Tetragonal SnBiO2I from first principles

SnBiO2I was derived from SnBiO2Br (I4mm; itself a constructed crystal) by replacing Br by I.

Method
We optimised the atoms and lattice with plane-wave r2SCAN+rVV10 in VASP, keeping the symmetry. We then ran the hybrid HSE06 (VASP) on the result.

Computing times, on virtual CPUs of a shared Intel Xeon server
Method | k-points | One run
r2SCAN+rVV10 (VASP) | 7×7×7 | 3.6 min on 1 CPU
TM (VASP) | 7×7×7 | 2 min on 1 CPU
DD-r2SCANH (VASP) | 4×4×4 | 3.9 min on 4 CPUs
HSE06 (VASP) | 4×4×4 | 6.1 min on 4 CPUs
One run is the wall time to compute the 5-atom cell from scratch, at fixed geometry with those k-points, plus any analysis of its bands, orbitals and charges, which differs between methods. One run of DD-r2SCANH (VASP) leaves out the run for its permittivity. Semilocal runs correct the energies, forces and stresses of HSE06 (VASP) for a coarse k-mesh, and a single run's time leaves them out.

Spin-orbit coupling is left out of the properties listed below, though the crystal holds Bi and I. The formation energy's elemental references include the I2 molecule. For the thermal conductivity, force constants were fitted to randomly displaced supercells, with k-meshes of their own, for the phonons' Boltzmann equation with three-phonon, four-phonon and isotope scattering. The crystal is perfect, ordered and at its 0 K volume, and conduction and scattering by electrons are left out. With r2SCAN or PBEsol, half of about 90 measured crystals came within a fifth and nine in ten within a factor of 2, not counting the softest and most anharmonic, for which no value is given. Heat that tunnels between modes is added, by Wigner's formula. Where no program gave Born charges under r2SCAN, PBEsol's were used, which in eleven tests changed a value by up to 4%. In about ten layered crystals, r2SCAN with dispersion was typically 40% too high along the layers, and 0.8 to 2.2 times the measured value across them. The HSE06 k-mesh is coarse, which can put its gap about 0.05 eV off.

Structure
data_SnBiO2I
_symmetry_space_group_name_H-M 'I4mm'
_symmetry_Int_Tables_number 107
_cell_length_a 3.951
_cell_length_b 3.951
_cell_length_c 13.999
_cell_angle_alpha 90
_cell_angle_beta 90
_cell_angle_gamma 90
loop_
_atom_site_label
_atom_site_fract_x
_atom_site_fract_y
_atom_site_fract_z
O1 0 0.5 0.092
I1 0 0 0.3665
Sn1 0 0 0.6748
Bi1 0 0 0.0068

Properties
Band gap (eV): r2SCAN+rVV10 gives 1.78, HSE06 gives 2.24
Formation energy (eV/atom): r2SCAN+rVV10 gives −1.313
Volume per atom (Å³): r2SCAN+rVV10 gives 21.86
Mean lattice thermal conductivity at 300 K (W/(m K)): r2SCAN+rVV10 gives 3.93

In r2SCAN+rVV10 the gap is indirect; the valence edge is mainly O p, Sn s and I p; the conduction edge is mainly Bi p. Local-orbital LDA in the program SIESTA disagrees on the band gap, giving 1.06 eV.

Stability
At 0 K, r2SCAN+rVV10 finds no imaginary vibration at the zone centre.